Relaxed point defects in Sr2SeBr2 (P-3m1)

Each is one defect in a periodic cell, named by the atoms that it adds and removes. Nearby atoms may have rearranged, and its site needn't be the most stable one. Unless it was free, the lattice is the bulk crystal's, which may come from another functional.

Sb in place of one Sr atom (Br38SbSe19Sr37, charge +2, atomic moments summing to 0.7 μB), relaxed in r2SCAN+rVV10:
95
Lattice="2.2464 -11.6726 -9.6295 -8.9856 -7.7817 9.6295 -15.7247 3.8909 0" pbc="T T T"
Sr -6.72 -9.12 -7.885
Sr -0.022 -12.963 -7.843
Sr -11.193 -9.076 -7.835
Sr -2.253 -9.138 -7.824
Br 0.328 -10.197 -6.48
Br -11.56 -6.315 -6.469
Br -8.971 -10.363 -6.28
Br -4.485 -10.42 -6.285
Br -13.471 -10.311 -6.303
Br -6.738 -6.551 -6.272
Br -9.039 -12.962 -3.37
Br -4.398 -12.965 -3.354
Br -17.916 -12.877 -3.363
Br -13.512 -12.918 -3.389
Br -11.224 -9.07 -3.375
Br -2.203 -9.131 -3.373
Br -15.656 -9.002 -3.399
Br -9.022 -5.261 -3.405
Br 0.043 -5.329 -3.435
Br -4.471 -5.233 -3.367
Br -11.292 -1.345 -3.402
Br -6.719 -9.132 -3.349
Br -13.477 -5.216 -3.317
Sr -6.724 -14.185 -1.944
Sr 0.004 -2.779 -1.896
Sr -15.711 -14.263 -1.784
Sr -11.314 -14.21 -1.838
Sr -8.985 -10.363 -1.771
Sr -4.464 -10.367 -1.755
Sr -17.835 -10.29 -1.823
Sr -13.458 -10.35 -1.762
Sr -6.744 -6.514 -1.805
Sr -2.239 -6.533 -1.781
Sr -9.003 -2.643 -1.843
Sr -4.503 -2.639 -1.804
Sr -15.703 -6.468 -1.712
Sr -11.237 -6.505 -1.744
Sr -13.465 -2.646 -1.734
Se -6.73 -19.23 -0.012
Se -8.788 -15.683 0.003
Se -17.996 -15.555 -0.03
Se -13.432 -15.582 -0.011
Se -20.401 -11.788 0.019
Se -15.749 -11.683 0.023
Se -11.205 -11.716 0.021
Se -6.729 -11.721 0.015
Se -8.98 -7.796 0.029
Se -4.482 -7.787 0.017
Se -11.214 -3.905 0.026
Se -6.747 -3.918 -0.018
Se -2.215 -3.87 -0.012
Se -13.497 0.029 -0.007
Se -8.99 -0.026 -0.046
Se -4.455 0.008 -0.043
Se -17.983 -7.819 0.056
Se -13.475 -7.804 0.054
Se -15.728 -3.888 0.05
Sb -6.728 -16.879 1.305
Sr -6.753 -1.323 1.734
Sr -17.956 -13.026 1.83
Sr -13.469 -12.997 1.814
Sr -8.955 -12.967 1.832
Sr -11.222 -9.095 1.825
Sr -6.731 -9.066 1.794
Sr -17.97 -5.175 1.848
Sr -13.465 -5.191 1.837
Sr -8.976 -5.196 1.823
Sr -4.493 -5.185 1.787
Sr -15.723 -1.286 1.822
Sr -11.215 -1.303 1.785
Sr -20.238 -9.063 1.858
Sr -15.716 -9.094 1.86
Br -22.463 -10.779 3.165
Br -11.194 -14.324 3.33
Br -4.493 -2.562 3.343
Br -18.008 -10.432 3.358
Br -13.458 -10.418 3.389
Br -8.952 -10.402 3.386
Br -20.239 -6.488 3.402
Br -15.721 -6.485 3.401
Br -11.219 -6.506 3.41
Br -6.711 -6.487 3.399
Br -17.982 -2.562 3.387
Br -13.461 -2.571 3.368
Br -8.97 -2.578 3.381
Br -11.196 -9.162 6.248
Br -15.719 -9.108 6.245
Br -8.974 -5.172 6.239
Br -13.51 -5.123 6.243
Br -22.505 -5.246 6.255
Br -17.987 -5.167 6.26
Sr -11.286 -6.528 7.646
Sr -22.388 -2.62 7.658
Sr -20.212 -6.525 7.807
Sr -15.74 -6.506 7.798

Sb in place of one Sr atom (Br20SbSe10Sr19, charge +3), loosely relaxed in HSE06:
50
Lattice="11.2319 -3.8909 0 6.7392 3.8909 -9.6295 4.4928 7.7817 9.6295" pbc="T T T"
Sr 9.004 2.587 -7.846
Sr 13.46 2.563 -7.842
Br 16.184 1.575 -6.533
Br 8.487 5.433 -6.525
Br 11.229 1.364 -6.239
Br 11.212 -1.257 -3.355
Br 4.407 2.839 -3.408
Br 11.206 6.197 -3.437
Br 8.899 2.647 -3.328
Br 13.635 2.561 -3.343
Br 18.109 2.642 -3.306
Br 15.777 6.44 -3.328
Sr 2.287 1.275 -1.994
Sr 11.25 1.424 -1.977
Sr 11.195 8.768 -1.988
Sr 6.548 1.451 -1.903
Sr 15.92 1.454 -1.765
Sr 13.52 5.157 -1.74
Sr 17.973 5.187 -1.675
Sr 8.991 5.169 -1.633
Se 4.483 0.045 -0.008
Se 13.438 7.814 -0.007
Se 18.003 7.819 0.03
Se 11.218 -3.532 0.063
Se 9.287 -0.157 0.071
Se 13.184 -0.17 0.099
Se 6.708 3.836 0.095
Se 11.253 3.828 0.069
Se 15.704 3.865 0.115
Se 9.023 7.823 0.064
Sb 11.226 -1.293 1.317
Sr 11.241 6.523 1.849
Sr 15.691 6.508 1.847
Sr 20.178 6.485 1.846
Sr 4.518 2.522 1.904
Sr 9.019 2.623 1.89
Sr 13.462 2.641 1.913
Sr 6.739 6.491 1.918
Br 11.236 0.737 3.127
Br 6.796 1.22 3.356
Br 4.442 5.121 3.383
Br 9.016 5.179 3.42
Br 13.451 5.206 3.448
Br 17.956 5.239 3.42
Br 11.239 9.174 3.353
Br 13.472 2.495 6.268
Br 6.658 6.418 6.304
Br 11.17 6.609 6.315
Sr 13.386 5.141 7.619
Sr 8.969 5.16 7.843

Sb in place of one Sr atom (Br20SbSe10Sr19, charge +2, atomic moments summing to 0.7 μB), relaxed in HSE06:
50
Lattice="11.2319 -3.8909 0 6.7392 3.8909 -9.6295 4.4928 7.7817 9.6295" pbc="T T T"
Sr 9.002 2.616 -7.852
Sr 13.48 2.567 -7.853
Br 16.063 1.516 -6.509
Br 8.612 5.376 -6.509
Br 11.231 1.357 -6.266
Br 11.222 -1.26 -3.378
Br 4.477 2.759 -3.383
Br 11.216 6.317 -3.381
Br 8.924 2.649 -3.343
Br 13.603 2.578 -3.343
Br 18.041 2.61 -3.29
Br 15.759 6.446 -3.328
Sr 2.284 1.283 -1.963
Sr 11.244 1.393 -1.937
Sr 11.208 8.893 -1.885
Sr 6.643 1.392 -1.838
Sr 15.84 1.388 -1.738
Sr 8.983 5.182 -1.668
Sr 13.506 5.169 -1.735
Sr 17.965 5.177 -1.699
Se 11.222 -3.622 0.01
Se 9.198 -0.115 0.022
Se 13.26 -0.124 0.044
Se 4.489 0.033 -0.022
Se 11.241 3.845 0.049
Se 13.452 7.813 0.007
Se 17.994 7.81 0.007
Se 6.719 3.849 0.075
Se 15.707 3.865 0.092
Se 9.009 7.815 0.056
Sb 11.225 -1.294 1.309
Sr 11.236 6.51 1.832
Sr 15.705 6.504 1.828
Sr 20.195 6.514 1.818
Sr 4.491 2.538 1.855
Sr 9.013 2.595 1.862
Sr 13.446 2.609 1.879
Sr 6.742 6.486 1.886
Br 11.223 0.872 3.152
Br 6.757 1.239 3.339
Br 11.239 9.155 3.33
Br 4.451 5.134 3.36
Br 9.011 5.166 3.396
Br 13.458 5.19 3.41
Br 17.975 5.235 3.39
Br 13.47 2.509 6.272
Br 6.683 6.427 6.285
Br 11.175 6.581 6.289
Sr 13.409 5.158 7.654
Sr 8.972 5.166 7.843

Sb in place of one Sr atom (Br20SbSe10Sr19, charge +1), loosely relaxed in HSE06:
50
Lattice="11.2319 -3.8909 0 6.7392 3.8909 -9.6295 4.4928 7.7817 9.6295" pbc="T T T"
Sr 9.001 2.621 -7.801
Sr 13.499 2.562 -7.798
Br 15.911 1.409 -6.383
Br 8.804 5.284 -6.389
Br 11.233 1.307 -6.248
Br 11.238 -1.29 -3.33
Br 8.95 2.614 -3.315
Br 13.549 2.576 -3.321
Br 17.997 2.594 -3.283
Br 4.506 2.663 -3.332
Br 11.224 6.427 -3.336
Br 15.745 6.477 -3.314
Sr 2.286 1.284 -1.847
Sr 6.703 1.338 -1.763
Sr 11.239 1.346 -1.847
Sr 11.225 9.002 -1.8
Sr 15.783 1.331 -1.734
Sr 8.983 5.189 -1.709
Sr 13.492 5.181 -1.749
Sr 17.967 5.179 -1.729
Se 11.231 -3.692 0.04
Se 4.505 0.011 0.026
Se 11.236 3.868 0.038
Se 9 7.812 0.047
Se 13.465 7.808 0.02
Se 17.983 7.792 0.026
Se 9.148 -0.096 0.051
Se 13.317 -0.097 0.057
Se 6.733 3.862 0.068
Se 15.705 3.871 0.058
Sb 11.222 -1.299 1.435
Sr 6.741 6.488 1.842
Sr 11.236 6.502 1.815
Sr 15.706 6.487 1.814
Sr 20.205 6.517 1.842
Sr 4.481 2.559 1.862
Sr 9.018 2.585 1.867
Sr 13.443 2.59 1.863
Br 11.23 1.077 3.265
Br 6.75 1.265 3.366
Br 4.476 5.171 3.362
Br 9 5.187 3.383
Br 13.461 5.191 3.39
Br 17.962 5.21 3.381
Br 11.234 9.112 3.352
Br 13.483 2.553 6.302
Br 6.716 6.458 6.311
Br 11.21 6.543 6.313
Sr 13.438 5.169 7.769
Sr 8.984 5.184 7.874

Sb in place of one Sr atom (Br20SbSe10Sr19, atomic moments summing to 0.5 μB), relaxed in HSE06:
50
Lattice="11.2319 -3.8909 0 6.7392 3.8909 -9.6295 4.4928 7.7817 9.6295" pbc="T T T"
Sr 8.989 2.644 -7.811
Sr 13.48 2.553 -7.734
Br 8.826 5.342 -6.504
Br 11.166 1.268 -6.269
Br 15.46 1.136 -6.052
Br 13.431 2.677 -3.357
Br 18.12 2.666 -3.389
Br 11.256 6.494 -3.368
Br 11.245 -1.294 -3.289
Br 4.53 2.502 -3.346
Br 9.036 2.555 -3.289
Br 15.761 6.526 -3.347
Sr 15.807 1.344 -1.99
Sr 6.743 1.3 -1.761
Sr 9.032 5.187 -1.774
Sr 13.502 5.221 -1.777
Sr 17.996 5.21 -1.774
Sr 11.229 9.061 -1.8
Sr 11.319 1.291 -1.719
Sr 2.275 1.373 -1.695
Se 13.713 0.135 -0.134
Se 15.756 3.91 -0.054
Se 11.153 -3.801 0.035
Se 9.024 -0.104 0.043
Se 4.523 0.003 0.044
Se 6.797 3.885 -0.038
Se 11.259 3.905 0.017
Se 9.018 7.815 0.006
Se 13.466 7.826 0.003
Se 17.98 7.803 0.004
Sb 11.083 -1.378 1.387
Sr 13.532 2.568 1.745
Sr 4.505 2.654 1.747
Sr 6.75 6.481 1.712
Sr 9.031 2.602 1.809
Sr 11.241 6.5 1.789
Sr 15.723 6.48 1.757
Sr 20.17 6.507 1.873
Br 11.269 1.085 3.127
Br 6.745 1.336 3.32
Br 17.914 5.134 3.336
Br 8.977 5.206 3.335
Br 13.486 5.173 3.326
Br 11.244 9.096 3.341
Br 4.548 5.22 3.35
Br 13.497 2.582 6.248
Br 11.214 6.513 6.274
Br 6.73 6.557 6.365
Sr 13.43 5.166 7.776
Sr 8.983 5.22 7.877

Sb in place of one Sr atom (Br20SbSe10Sr19, charge -1), loosely relaxed in HSE06:
50
Lattice="11.2319 -3.8909 0 6.7392 3.8909 -9.6295 4.4928 7.7817 9.6295" pbc="T T T"
Sr 8.992 2.644 -7.822
Sr 13.569 2.547 -7.679
Br 8.797 5.373 -6.644
Br 11.158 1.276 -6.293
Br 15.08 0.933 -5.671
Br 18.204 2.701 -3.423
Br 11.282 6.482 -3.394
Br 11.284 -1.274 -3.264
Br 4.433 2.318 -3.286
Br 13.231 2.733 -3.282
Br 15.78 6.558 -3.32
Br 9.122 2.499 -3.221
Sr 15.768 1.33 -2.281
Sr 11.237 9.063 -1.854
Sr 6.737 1.287 -1.778
Sr 9.078 5.161 -1.779
Sr 18.023 5.224 -1.757
Sr 13.513 5.239 -1.742
Sr 11.345 1.17 -1.471
Sr 2.176 1.454 -1.434
Se 13.971 0.286 -0.177
Se 6.838 3.885 -0.095
Se 15.782 3.949 -0.093
Se 8.872 -0.089 -0.028
Se 22.317 7.697 -0.049
Se 9.049 7.823 -0.004
Se 13.467 7.834 0.001
Se 18.011 7.83 0.003
Se 4.552 -0.002 0.104
Se 11.284 3.94 0.076
Sb 10.916 -1.496 1.199
Sr 6.76 6.476 1.623
Sr 4.553 2.684 1.734
Sr 15.766 6.497 1.746
Sr 9.025 2.612 1.778
Sr 13.594 2.576 1.752
Sr 11.242 6.528 1.811
Sr 20.203 6.62 1.924
Br 11.268 1.041 2.969
Br 6.783 1.354 3.346
Br 17.941 5.1 3.28
Br 8.957 5.214 3.319
Br 13.522 5.205 3.326
Br 4.62 5.241 3.372
Br 11.251 9.13 3.377
Br 13.478 2.573 6.187
Br 11.195 6.49 6.227
Br 6.75 6.657 6.44
Sr 13.434 5.167 7.715
Sr 8.986 5.269 7.907

Sb in place of one Sr atom (Br20SbSe10Sr19, charge -2, atomic moments summing to 0.5 μB), relaxed in HSE06:
50
Lattice="11.2319 -3.8909 0 6.7392 3.8909 -9.6295 4.4928 7.7817 9.6295" pbc="T T T"
Sr 9.062 2.615 -7.757
Sr 13.686 2.558 -7.735
Br 8.979 5.257 -6.46
Br 11.285 1.237 -6.311
Br 15.184 1.001 -5.638
Br 18.141 2.683 -3.427
Br 11.285 6.42 -3.421
Br 11.273 -1.298 -3.312
Br 4.334 2.335 -3.288
Br 9.094 2.513 -3.288
Br 13.211 2.704 -3.265
Br 15.746 6.562 -3.327
Sr 15.724 1.315 -2.216
Sr 11.274 9.002 -1.913
Sr 6.681 1.332 -1.834
Sr 9.043 5.153 -1.812
Sr 18.026 5.23 -1.804
Sr 13.505 5.219 -1.74
Sr 11.275 1.151 -1.486
Sr 2.121 1.398 -1.417
Se 13.87 0.24 -0.144
Se 6.776 3.933 -0.113
Se 15.772 3.928 -0.111
Se 9.038 7.806 -0.06
Se 8.758 0.222 -0.027
Se 11.258 3.953 0.043
Se 13.502 7.792 -0.005
Se 17.991 7.8 -0.019
Se 11.3 11.297 -0.036
Se 4.561 -0.012 0.082
Sb 10.566 -1.71 0.899
Sr 6.755 6.503 1.596
Sr 4.515 2.65 1.745
Sr 15.778 6.475 1.717
Sr 13.528 2.56 1.766
Sr 9.007 2.674 1.815
Sr 11.237 6.545 1.76
Sr 20.272 6.717 1.883
Br 11.24 1.315 3.189
Br 18.001 5.14 3.233
Br 13.515 5.222 3.291
Br 4.615 5.254 3.347
Br 8.949 5.301 3.322
Br 6.766 1.351 3.356
Br 11.24 9.099 3.392
Br 13.517 2.627 6.225
Br 11.257 6.465 6.272
Br 6.785 6.626 6.376
Sr 13.497 5.186 7.852
Sr 8.998 5.27 7.907

Sb in place of one Sr atom (Br20SbSe10Sr19, charge -3), relaxed in HSE06:
50
Lattice="11.2319 -3.8909 0 6.7392 3.8909 -9.6295 4.4928 7.7817 9.6295" pbc="T T T"
Sr 8.881 2.603 -7.722
Sr 13.453 2.628 -7.641
Br 11.164 1.113 -6.309
Br 15.627 1.195 -6.085
Br 9.466 4.741 -5.785
Br 18.235 2.832 -3.589
Br 4.33 2.354 -3.429
Br 13.248 2.653 -3.433
Br 11.208 -1.367 -3.259
Br 11.345 6.553 -3.34
Br 9 2.279 -3.226
Br 15.608 6.609 -3.231
Sr 15.867 1.366 -2.518
Sr 9.039 5.077 -2.025
Sr 18.009 5.315 -1.865
Sr 6.584 1.231 -1.756
Sr 11.229 9.075 -1.756
Sr 13.454 5.149 -1.746
Sr 11.236 1.103 -1.495
Sr 2.102 1.362 -1.429
Se 14.152 0.364 -0.418
Se 6.75 3.927 -0.282
Se 15.759 3.904 -0.229
Se 11.191 3.886 -0.064
Se 8.955 7.723 -0.102
Se 13.432 7.739 0.05
Se 4.407 -0.026 0.147
Se 8.628 0.06 0.059
Se 17.957 7.778 0.102
Se 11.131 11.36 0.106
Sb 12.254 -0.664 1.054
Sr 6.638 6.402 1.464
Sr 8.934 2.586 1.691
Sr 11.153 6.404 1.73
Sr 15.695 6.377 1.686
Sr 13.326 2.402 1.783
Sr 4.201 2.589 1.866
Sr 20.178 6.43 1.883
Br 17.869 4.997 3.244
Br 13.463 5.135 3.233
Br 8.79 5.256 3.228
Br 6.669 1.462 3.334
Br 4.516 5.251 3.309
Br 11.161 8.91 3.419
Br 11.057 2.091 3.687
Br 13.571 2.784 6.371
Br 11.255 6.326 6.403
Br 6.763 6.587 6.432
Sr 8.948 5.239 8.015
Sr 13.572 5.258 8.208

Y in place of one Sr atom (Br20Se10Sr19Y, charge -1, atomic moments summing to 0.9 μB), relaxed in r2SCAN+rVV10:
50
Lattice="11.2319 -3.8909 0 6.7392 3.8909 -9.6295 4.4928 7.7817 9.6295" pbc="T T T"
Sr 8.967 2.648 -7.86
Sr 13.556 2.602 -7.872
Br 15.962 1.459 -6.353
Br 8.707 5.33 -6.439
Br 11.248 1.366 -6.303
Br 11.214 -1.306 -3.514
Br 8.989 2.626 -3.363
Br 4.493 2.626 -3.343
Br 13.502 2.582 -3.334
Br 17.971 2.599 -3.275
Br 11.212 6.464 -3.33
Br 15.745 6.475 -3.333
Sr 11.223 1.212 -1.795
Sr 2.177 1.337 -1.797
Sr 6.741 1.312 -1.763
Sr 13.48 5.179 -1.753
Sr 11.23 9.091 -1.768
Sr 15.721 1.292 -1.716
Sr 8.977 5.176 -1.722
Sr 17.98 5.198 -1.724
Se 4.485 0.023 0.004
Se 13.468 -0.006 0.004
Se 8.945 0.076 -0.027
Se 11.237 3.864 0.015
Se 8.99 7.789 0.041
Se 13.486 7.773 0.019
Se 17.962 7.792 0.02
Se 11.274 11.61 -0.032
Se 6.722 3.894 0.053
Se 15.715 3.893 0.055
Y 11.146 -1.341 1.316
Sr 8.999 2.537 1.793
Sr 13.439 2.525 1.81
Sr 4.431 2.58 1.808
Sr 6.742 6.478 1.825
Sr 11.229 6.484 1.792
Sr 15.721 6.5 1.832
Sr 20.258 6.587 1.768
Br 11.21 0.985 3.199
Br 13.451 5.145 3.345
Br 18.028 5.218 3.339
Br 6.708 1.294 3.373
Br 4.481 5.176 3.391
Br 8.999 5.15 3.363
Br 11.228 9.091 3.353
Br 13.45 2.61 6.292
Br 6.748 6.484 6.267
Br 11.253 6.483 6.3
Sr 8.994 5.207 7.872
Sr 13.567 5.244 7.937

Y in place of one Sr atom (Br20Se10Sr19Y, charge -3, atomic moments summing to 0.9 μB), relaxed in r2SCAN+rVV10:
50
Lattice="11.2319 -3.8909 0 6.7392 3.8909 -9.6295 4.4928 7.7817 9.6295" pbc="T T T"
Sr 13.548 2.611 -7.89
Sr 8.938 2.701 -7.907
Br 15.966 1.458 -6.398
Br 8.743 5.335 -6.361
Br 11.223 1.375 -6.326
Br 11.236 -1.296 -3.51
Br 4.492 2.594 -3.347
Br 9.007 2.601 -3.337
Br 13.481 2.577 -3.337
Br 17.949 2.595 -3.258
Br 11.212 6.483 -3.312
Br 15.733 6.482 -3.32
Sr 11.244 1.182 -1.678
Sr 6.751 1.293 -1.722
Sr 15.703 1.264 -1.687
Sr 2.169 1.363 -1.688
Sr 8.975 5.171 -1.709
Sr 13.478 5.168 -1.727
Sr 17.983 5.201 -1.699
Sr 11.232 9.134 -1.727
Se 4.483 0.009 0.005
Se 8.936 -0.003 -0.029
Se 13.538 0.024 -0.008
Se 6.748 3.881 0.05
Se 11.23 3.884 0.012
Se 8.985 7.777 0.035
Se 13.481 7.781 0.02
Se 17.968 7.796 0.011
Se 15.723 3.903 0.053
Y 11.249 -1.272 1.303
Sr 9.022 2.49 1.742
Sr 20.262 6.586 1.74
Sr 13.401 2.486 1.754
Sr 4.403 2.569 1.752
Sr 6.731 6.456 1.788
Sr 11.224 6.481 1.76
Sr 15.72 6.504 1.798
Br 11.215 1.021 3.281
Br 9 5.133 3.343
Br 13.461 5.139 3.322
Br 18.028 5.204 3.316
Br 11.243 9.094 3.342
Br 6.715 1.313 3.366
Br 4.474 5.174 3.373
Br 13.439 2.586 6.273
Br 6.747 6.499 6.274
Br 11.222 6.482 6.267
Sr 8.99 5.223 7.903
Sr 13.554 5.242 7.892
Se 15.699 3.875 9.598

Y in place of one Sr atom (Br20Se10Sr19Y, charge -2, atomic moments summing to 1.2 μB), relaxed in r2SCAN+rVV10:
50
Lattice="11.2319 -3.8909 0 6.7392 3.8909 -9.6295 4.4928 7.7817 9.6295" pbc="T T T"
Sr 13.556 2.613 -7.874
Sr 8.948 2.696 -7.885
Br 15.963 1.46 -6.395
Br 8.726 5.335 -6.379
Br 11.225 1.374 -6.326
Br 11.236 -1.293 -3.513
Br 4.491 2.598 -3.352
Br 9.017 2.608 -3.34
Br 13.481 2.582 -3.339
Br 17.961 2.597 -3.263
Br 11.22 6.479 -3.31
Br 15.738 6.478 -3.317
Sr 6.744 1.3 -1.751
Sr 11.24 1.183 -1.696
Sr 15.702 1.268 -1.711
Sr 2.163 1.363 -1.705
Sr 8.973 5.17 -1.723
Sr 13.477 5.162 -1.738
Sr 17.979 5.193 -1.712
Sr 11.231 9.122 -1.748
Se 4.484 0.008 0.002
Se 8.922 0.015 -0.033
Se 13.544 0.032 -0.013
Se 6.745 3.886 0.048
Se 11.229 3.886 0.019
Se 8.985 7.776 0.041
Se 13.482 7.779 0.022
Se 17.966 7.793 0.014
Se 11.214 11.633 -0.033
Se 15.726 3.901 0.057
Y 11.239 -1.277 1.289
Sr 9.016 2.499 1.763
Sr 13.405 2.488 1.773
Sr 4.403 2.571 1.763
Sr 6.735 6.461 1.814
Sr 11.228 6.485 1.786
Sr 15.721 6.502 1.825
Sr 20.27 6.592 1.764
Br 11.205 1.008 3.265
Br 8.998 5.128 3.35
Br 13.455 5.131 3.329
Br 18.028 5.209 3.322
Br 11.243 9.094 3.347
Br 6.7 1.313 3.36
Br 4.47 5.168 3.374
Br 13.443 2.592 6.28
Br 6.751 6.505 6.274
Br 11.234 6.481 6.273
Sr 8.987 5.217 7.883
Sr 13.557 5.242 7.888

Y in place of one Sr atom (Br20Se10Sr19Y, atomic moments summing to 0.5 μB), relaxed in r2SCAN+rVV10:
50
Lattice="11.2319 -3.8909 0 6.7392 3.8909 -9.6295 4.4928 7.7817 9.6295" pbc="T T T"
Sr 13.498 2.609 -7.85
Sr 8.962 2.635 -7.84
Br 15.975 1.462 -6.459
Br 8.712 5.336 -6.433
Br 11.23 1.357 -6.279
Br 11.238 -1.286 -3.495
Br 8.978 2.629 -3.352
Br 4.5 2.651 -3.355
Br 13.527 2.572 -3.347
Br 17.97 2.594 -3.288
Br 11.205 6.46 -3.34
Br 15.746 6.469 -3.345
Sr 2.206 1.331 -1.832
Sr 6.728 1.319 -1.767
Sr 11.233 1.252 -1.827
Sr 13.477 5.179 -1.766
Sr 11.219 9.067 -1.772
Sr 15.744 1.308 -1.715
Sr 8.975 5.186 -1.721
Sr 17.968 5.189 -1.728
Se 4.473 0.017 0
Se 8.984 0.014 -0.009
Se 13.465 -0.009 0.01
Se 11.231 3.858 0.015
Se 8.984 7.792 0.043
Se 13.478 7.784 0.019
Se 17.989 7.801 0.019
Se 6.731 3.877 0.059
Se 15.708 3.896 0.056
Y 11.225 -1.298 1.362
Sr 8.998 2.548 1.819
Sr 4.455 2.58 1.818
Sr 13.447 2.557 1.816
Sr 6.733 6.475 1.841
Sr 11.228 6.482 1.802
Sr 15.722 6.502 1.83
Sr 20.239 6.519 1.801
Br 11.224 0.983 3.204
Br 6.714 1.289 3.385
Br 4.468 5.173 3.391
Br 8.995 5.157 3.374
Br 13.455 5.16 3.365
Br 18.003 5.206 3.367
Br 11.233 9.084 3.371
Br 13.451 2.579 6.281
Br 6.735 6.473 6.286
Br 11.231 6.506 6.293
Sr 13.539 5.225 7.814
Sr 8.992 5.188 7.862
Se 4.498 7.782 9.616

Y in place of one Sr atom (Br38Se19Sr37Y, charge +1), relaxed in r2SCAN+rVV10:
95
Lattice="2.2464 -11.6726 -9.6295 -8.9856 -7.7817 9.6295 -15.7247 3.8909 0" pbc="T T T"
Sr -6.726 -9.087 -7.855
Sr -0.003 -12.947 -7.846
Sr -11.226 -9.058 -7.84
Sr -2.229 -9.095 -7.844
Br 0.272 -10.218 -6.42
Br -11.513 -6.329 -6.417
Br -4.464 -10.377 -6.281
Br -13.481 -10.333 -6.285
Br -8.991 -10.341 -6.277
Br -6.76 -6.499 -6.272
Br -13.471 -12.959 -3.357
Br -9.02 -12.957 -3.376
Br -4.441 -12.962 -3.37
Br -17.936 -12.928 -3.371
Br -15.73 -9.061 -3.37
Br -11.246 -9.057 -3.376
Br -6.738 -9.095 -3.358
Br -2.212 -9.097 -3.378
Br -9.021 -5.215 -3.389
Br -4.482 -5.198 -3.366
Br 0.028 -5.193 -3.382
Br -11.271 -1.311 -3.383
Br -13.494 -5.191 -3.325
Sr -6.733 -14.223 -1.893
Sr -15.711 -14.264 -1.786
Sr -11.241 -14.253 -1.786
Sr -17.949 -10.364 -1.774
Sr -13.481 -10.369 -1.784
Sr -8.998 -10.362 -1.789
Sr -4.478 -10.363 -1.788
Sr -15.723 -6.488 -1.752
Sr -11.248 -6.483 -1.762
Sr -6.745 -6.485 -1.802
Sr -2.232 -6.489 -1.797
Sr -13.484 -2.602 -1.76
Sr -9 -2.607 -1.811
Sr -4.497 -2.604 -1.797
Sr 0.004 -2.614 -1.791
Se -6.736 -19.322 -0.01
Se -17.986 -15.551 -0.005
Se -13.449 -15.569 0.004
Se -8.87 -15.627 -0.006
Se -20.327 -11.737 0.001
Se -15.744 -11.684 0.015
Se -11.221 -11.697 0.011
Se -6.739 -11.7 -0.006
Se -17.99 -7.806 0.019
Se -13.485 -7.801 0.018
Se -8.989 -7.783 0.003
Se -4.486 -7.775 -0.006
Se -15.734 -3.885 0.014
Se -11.229 -3.882 0.009
Se -6.742 -3.889 -0.012
Se -2.232 -3.863 0
Se -13.487 0.032 0.008
Se -8.987 0.001 -0.017
Se -4.466 0.018 -0.014
Y -22.464 -12.972 1.474
Sr -17.983 -12.99 1.802
Sr -13.476 -12.981 1.806
Sr -8.967 -12.977 1.791
Sr -20.24 -9.083 1.798
Sr -15.729 -9.087 1.814
Sr -11.228 -9.088 1.801
Sr -6.735 -9.069 1.773
Sr -17.979 -5.183 1.803
Sr -13.479 -5.187 1.796
Sr -8.983 -5.182 1.795
Sr -4.489 -5.176 1.785
Sr -15.726 -1.287 1.801
Sr -11.229 -1.286 1.79
Sr -6.741 -1.298 1.764
Br -22.468 -10.697 3.211
Br -11.199 -14.292 3.345
Br -18.008 -10.399 3.349
Br -4.479 -2.558 3.347
Br -13.476 -10.392 3.363
Br -8.96 -10.403 3.352
Br -20.238 -6.507 3.361
Br -15.731 -6.487 3.361
Br -11.23 -6.49 3.366
Br -6.726 -6.485 3.362
Br -17.972 -2.581 3.363
Br -13.476 -2.581 3.351
Br -8.976 -2.574 3.362
Br -8.976 -5.18 6.23
Br -15.728 -9.082 6.264
Br -11.213 -9.116 6.25
Br -22.479 -5.216 6.255
Br -17.979 -5.177 6.27
Br -13.5 -5.149 6.252
Sr -11.259 -6.5 7.728
Sr -22.423 -2.606 7.738
Sr -20.218 -6.495 7.831
Sr -15.73 -6.487 7.826

Y in place of one Sr atom (Br20Se10Sr19Y, charge +1), relaxed in HSE06:
50
Lattice="11.2319 -3.8909 0 6.7392 3.8909 -9.6295 4.4928 7.7817 9.6295" pbc="T T T"
Sr 8.989 2.613 -7.842
Sr 13.495 2.584 -7.849
Br 15.989 1.461 -6.438
Br 8.7 5.334 -6.43
Br 11.238 1.337 -6.272
Br 11.236 -1.289 -3.378
Br 8.951 2.644 -3.351
Br 4.528 2.661 -3.351
Br 13.554 2.589 -3.35
Br 17.968 2.588 -3.282
Br 11.21 6.453 -3.339
Br 15.749 6.471 -3.336
Sr 2.283 1.286 -1.881
Sr 11.236 1.344 -1.883
Sr 6.731 1.327 -1.767
Sr 13.484 5.19 -1.766
Sr 11.218 9.048 -1.786
Sr 15.747 1.313 -1.716
Sr 8.974 5.2 -1.715
Sr 17.957 5.175 -1.725
Se 11.233 -3.756 -0.006
Se 9.102 -0.062 -0.003
Se 13.363 -0.07 0.013
Se 4.494 0.016 0.01
Se 11.23 3.864 0.02
Se 8.99 7.807 0.043
Se 13.466 7.802 0.016
Se 17.984 7.797 0.018
Se 6.727 3.868 0.06
Se 15.703 3.88 0.056
Y 11.229 -1.299 1.479
Sr 4.476 2.573 1.823
Sr 8.997 2.577 1.814
Sr 13.45 2.586 1.812
Sr 6.738 6.489 1.847
Sr 11.229 6.494 1.805
Sr 15.707 6.491 1.817
Sr 20.218 6.51 1.798
Br 11.222 0.971 3.206
Br 6.734 1.269 3.348
Br 11.235 9.114 3.337
Br 4.455 5.168 3.352
Br 9.001 5.159 3.366
Br 13.451 5.168 3.374
Br 17.983 5.226 3.37
Br 13.456 2.54 6.276
Br 6.725 6.448 6.281
Br 11.199 6.536 6.291
Sr 13.443 5.169 7.741
Sr 8.982 5.179 7.861
